Relaxed structures: P42/mnm TaO2(100) on Cmcm Nb2B3(010)

6 cells of TaO2(100) on 8 of Nb2B3(010), with [012] along [201]; the film is strained by +0.8% and −3.4% in the plane and +1.7% along its normal. The learned potential PET-MAD placed the film on the substrate, for up to three pairs of terminations. DFT then relaxed up to 6 Å on each side of the interface, with the rest of the substrate held and the rest of the film rigid, and the same atoms of each slab alone.

The interface (96 B, 64 Nb, 60 O and 30 Ta atoms), relaxed in r2SCAN+rVV10:
250
Lattice="3.1233 6.6035 0 -9.3698 6.6035 0 0 0 44.8" pbc="T T F"
Nb -2.341 1.65 6.821
Nb -5.465 4.951 6.821
Nb -2.341 4.951 6.821
Nb 0.782 4.951 6.821
Nb -8.588 8.253 6.821
Nb -5.465 8.253 6.821
Nb -2.341 8.253 6.821
Nb -5.465 11.555 6.821
B -3.903 3.297 7.519
B -0.78 3.297 7.519
B -7.026 6.599 7.519
B -3.903 6.599 7.519
B -0.78 6.599 7.519
B 2.344 6.599 7.519
B -7.026 9.901 7.519
B -3.903 9.901 7.519
B -2.342 3.3 8.46
B 0.781 3.3 8.46
B -8.588 6.601 8.46
B -5.465 6.601 8.46
B -2.342 6.601 8.46
B 0.781 6.601 8.46
B -5.465 9.903 8.46
B -2.342 9.903 8.46
Nb -0.781 1.649 9.377
Nb -3.905 4.951 9.377
Nb -0.781 4.951 9.377
Nb 2.342 4.951 9.377
Nb -7.028 8.253 9.377
Nb -3.905 8.253 9.377
Nb -0.781 8.253 9.377
Nb -3.905 11.555 9.377
B -2.343 3.3 10.259
B 0.78 3.3 10.259
B -8.59 6.602 10.259
B -5.467 6.602 10.259
B -2.343 6.602 10.259
B 0.78 6.601 10.259
B -5.467 9.903 10.259
B -2.343 9.903 10.259
B -3.905 3.3 11.155
B -0.782 3.3 11.155
B -7.028 6.602 11.155
B -3.905 6.602 11.155
B -0.782 6.602 11.155
B 2.342 6.602 11.155
B -7.028 9.904 11.155
B -3.905 9.904 11.155
Nb -2.342 1.651 12.031
Nb 0.781 1.651 12.031
Nb -5.466 4.953 12.031
Nb -2.342 4.953 12.031
Nb 0.781 4.953 12.031
Nb -5.466 8.254 12.031
Nb -2.343 8.254 12.031
Nb -5.466 11.556 12.031
B -3.904 3.302 12.941
B -0.781 3.302 12.941
B -7.027 6.604 12.941
B -3.904 6.604 12.941
B -0.781 6.604 12.941
B 2.342 6.604 12.941
B -7.027 9.905 12.941
B -3.904 9.905 12.941
B -2.342 3.302 13.904
B 0.781 3.302 13.904
B -8.589 6.604 13.904
B -5.466 6.604 13.904
B -2.342 6.604 13.904
B 0.781 6.604 13.904
B -5.466 9.905 13.904
B -2.342 9.905 13.904
Nb -0.781 1.651 14.631
Nb -7.027 4.953 14.631
Nb -3.904 4.953 14.631
Nb -0.781 4.953 14.631
Nb 2.342 4.953 14.631
Nb -7.027 8.254 14.631
Nb -3.904 8.254 14.631
Nb -0.781 8.254 14.631
Nb -2.342 3.302 16.481
Nb 0.781 3.302 16.481
Nb -8.589 6.604 16.481
Nb -5.466 6.604 16.481
Nb -2.342 6.604 16.481
Nb 0.781 6.604 16.481
Nb -5.466 9.905 16.481
Nb -2.342 9.905 16.481
B -0.781 1.651 17.208
B -7.027 4.953 17.208
B -3.904 4.953 17.208
B -0.781 4.953 17.208
B 2.342 4.953 17.208
B -7.027 8.254 17.208
B -3.904 8.254 17.208
B -0.781 8.254 17.208
B -2.342 1.651 18.172
B 0.781 1.651 18.172
B -5.466 4.953 18.172
B -2.342 4.953 18.172
B 0.781 4.953 18.172
B -5.466 8.254 18.172
B -2.343 8.254 18.172
B -5.466 11.556 18.172
Nb -3.904 3.302 19.082
Nb -0.781 3.302 19.082
Nb -7.027 6.604 19.082
Nb -3.904 6.604 19.082
Nb -0.781 6.604 19.082
Nb 2.342 6.604 19.082
Nb -7.027 9.905 19.082
Nb -3.904 9.905 19.082
B -5.466 4.959 19.976
B -2.338 4.96 19.968
B 0.78 4.951 19.966
B 0.781 8.249 19.972
B -8.582 8.258 19.973
B -5.469 8.252 19.972
B -2.345 8.256 19.97
B -5.466 11.553 19.976
B -0.775 1.652 20.854
B -3.9 4.959 20.868
B -0.775 4.963 20.875
B 2.337 4.959 20.872
B -7.028 8.249 20.874
B -3.913 8.252 20.879
B -0.782 8.255 20.865
B -3.902 11.549 20.873
Nb -2.344 3.31 21.74
Nb -8.588 6.611 21.748
Nb 0.776 6.591 21.742
Nb 0.788 3.313 21.766
Nb -5.477 6.611 21.772
Nb -2.329 6.603 21.759
Nb -5.464 9.887 21.771
Nb -2.347 9.905 21.765
B -0.757 1.663 22.645
B -3.891 4.965 22.682
B -0.774 5 22.721
B 2.304 4.956 22.702
B -7.018 8.242 22.719
B -3.919 8.248 22.71
B -0.781 8.238 22.676
B -3.909 11.531 22.689
B 0.8 8.226 23.495
B -5.505 11.539 23.543
B -5.425 4.921 23.556
B -2.338 4.977 23.58
B -8.57 8.239 23.583
B -5.467 8.274 23.631
B -2.367 8.285 23.551
B 0.74 4.988 23.72
Nb -0.814 3.319 24.302
Nb 2.317 6.607 24.322
Nb -3.841 3.231 24.379
Nb -7.069 6.453 24.448
Nb -3.873 6.616 24.419
Nb -7.025 9.933 24.398
Nb -0.794 6.732 24.526
Nb -3.863 9.937 24.488
O -5.375 6.483 25.984
O -0.148 8.287 25.978
O -2.578 7.042 26.097
O -4.322 11.473 26.072
O -0.576 2.958 26.287
O -7.115 10.243 26.391
Ta 0.519 4.613 26.597
Ta -6.242 12.13 26.811
Ta -2.427 3.4 26.906
Ta -4.32 7.971 26.866
Ta -1.862 8.919 26.872
Ta -7.002 6.578 27.188
O -1.43 4.95 27.726
O 1.268 6.023 27.86
O -6.108 8.26 27.92
O -4.132 3.809 28.018
O -8.782 7.112 27.982
O -3.485 9.326 28.095
O -1.792 2.168 28.393
O -3.776 6.664 28.367
O -1.118 7.66 28.417
O 0.808 3.41 28.456
O -6.35 5.381 28.573
O -5.763 10.918 28.58
Ta -2.032 6.076 29.286
Ta 0.613 7.178 29.337
Ta 0.006 1.78 29.387
Ta -4.474 5.108 29.433
Ta -6.911 9.42 29.36
Ta -4.103 10.46 29.543
O -2.806 4.58 30.446
O -0.28 5.651 30.379
O 2.288 6.747 30.421
O -7.611 7.86 30.415
O -5.047 8.975 30.414
O -2.346 10.145 30.474
O -5.261 6.204 30.917
O -2.627 7.329 30.85
O -0.017 8.402 30.898
O -7.286 10.589 30.926
O -0.566 2.866 30.952
O -4.683 11.666 31.003
Ta -2.299 3.371 31.912
Ta 0.304 4.472 31.912
Ta -6.984 6.673 31.912
Ta -4.381 7.774 31.912
Ta -1.779 8.874 31.912
Ta -6.463 12.176 31.912
O -4.053 3.856 32.936
O -1.45 4.957 32.936
O 1.153 6.057 32.936
O -8.738 7.158 32.936
O -6.135 8.259 32.936
O -3.532 9.359 32.936
O -1.718 2.24 33.459
O 0.885 3.341 33.459
O -6.402 5.542 33.459
O -3.8 6.642 33.459
O -1.197 7.743 33.459
O -5.882 11.045 33.459
Ta 0.053 1.706 34.411
Ta -4.632 5.008 34.411
Ta -2.03 6.108 34.411
Ta 0.573 7.209 34.411
Ta -6.714 9.41 34.411
Ta -4.112 10.511 34.411
O -2.855 4.449 35.407
O -0.253 5.55 35.407
O 2.35 6.651 35.407
O -7.54 7.751 35.407
O -4.938 8.852 35.407
O -2.335 9.952 35.407
O -0.439 2.666 36.148
O -5.124 5.968 36.148
O -2.521 7.069 36.148
O 0.081 8.169 36.148
O -7.206 10.37 36.148
O -4.604 11.471 36.148
Ta -2.259 3.315 36.807
Ta 0.344 4.416 36.807
Ta -6.944 6.617 36.807
Ta -4.341 7.718 36.807
Ta -1.738 8.818 36.807
Ta -6.423 12.12 36.807
O -3.736 3.191 38.051
O -1.133 4.291 38.051
O 1.47 5.392 38.051
O -8.421 6.492 38.051
O -5.818 7.593 38.051
O -3.215 8.694 38.051

The strained slab of P42/mnm TaO2(100) alone (60 O and 30 Ta atoms), relaxed in r2SCAN+rVV10:
90
Lattice="3.1233 6.6035 0 -9.3698 6.6035 0 0 0 25.6" pbc="T T F"
O -3.272 2.565 6.591
O -0.843 3.608 6.591
O 1.884 4.479 6.835
O -2.673 7.815 6.843
O -8.037 5.985 6.864
O -5.507 6.936 6.918
Ta 0.192 4.564 7.836
Ta -1.54 9.089 7.835
Ta -4.204 7.816 7.924
Ta -6.398 12.182 7.918
Ta -2.188 3.421 8.086
Ta -7.048 7.126 8.208
O -3.444 9.611 8.537
O -4.037 4.201 8.626
O -1.517 5.267 8.635
O 1.138 6.247 8.576
O -5.882 8.684 8.627
O -8.998 7.324 8.704
O 0.898 3.482 9.237
O -1.093 7.91 9.262
O -5.758 11.152 9.331
O -1.604 2.272 9.423
O -6.4 5.837 9.368
O -3.728 6.749 9.381
Ta -6.718 9.471 10.308
Ta -3.918 10.642 10.313
Ta 0.293 1.848 10.359
Ta -4.648 5.089 10.366
Ta -1.87 6.272 10.37
Ta 0.571 7.248 10.353
O -4.84 9.019 11.245
O -2.785 4.594 11.254
O -0.171 5.612 11.278
O 2.422 6.814 11.275
O -2.231 10.021 11.28
O -7.401 7.906 11.425
O -7.215 10.689 11.807
O -4.617 11.752 11.814
O -0.433 2.938 11.855
O -5.097 6.249 11.883
O -2.551 7.328 11.861
O 0.113 8.428 11.851
Ta -2.194 3.445 12.837
Ta 0.408 4.546 12.837
Ta -6.879 6.747 12.837
Ta -4.277 7.848 12.837
Ta -1.674 8.948 12.837
Ta -6.359 12.25 12.837
O -3.948 3.93 13.861
O -1.345 5.031 13.861
O 1.257 6.131 13.861
O -8.633 7.232 13.861
O -6.03 8.332 13.861
O -3.428 9.433 13.861
O -1.613 2.314 14.384
O 0.99 3.414 14.384
O -6.298 5.616 14.384
O -3.695 6.716 14.384
O -1.092 7.817 14.384
O -5.777 11.118 14.384
Ta 0.157 1.78 15.335
Ta -4.528 5.082 15.335
Ta -1.925 6.182 15.335
Ta 0.678 7.283 15.335
Ta -6.61 9.484 15.335
Ta -4.007 10.584 15.335
O -2.751 4.523 16.331
O -0.148 5.624 16.331
O 2.454 6.724 16.331
O -7.436 7.825 16.331
O -4.833 8.926 16.331
O -2.23 10.026 16.331
O -0.335 2.74 17.073
O -5.019 6.042 17.073
O -2.417 7.143 17.073
O 0.186 8.243 17.073
O -7.102 10.444 17.073
O -4.499 11.545 17.073
Ta -2.154 3.389 17.732
Ta 0.448 4.49 17.732
Ta -6.839 6.691 17.732
Ta -4.237 7.791 17.732
Ta -1.634 8.892 17.732
Ta -6.319 12.194 17.732
O -3.631 3.264 18.976
O -1.029 4.365 18.976
O 1.574 5.466 18.976
O -8.316 6.566 18.976
O -5.713 7.667 18.976
O -3.111 8.767 18.976
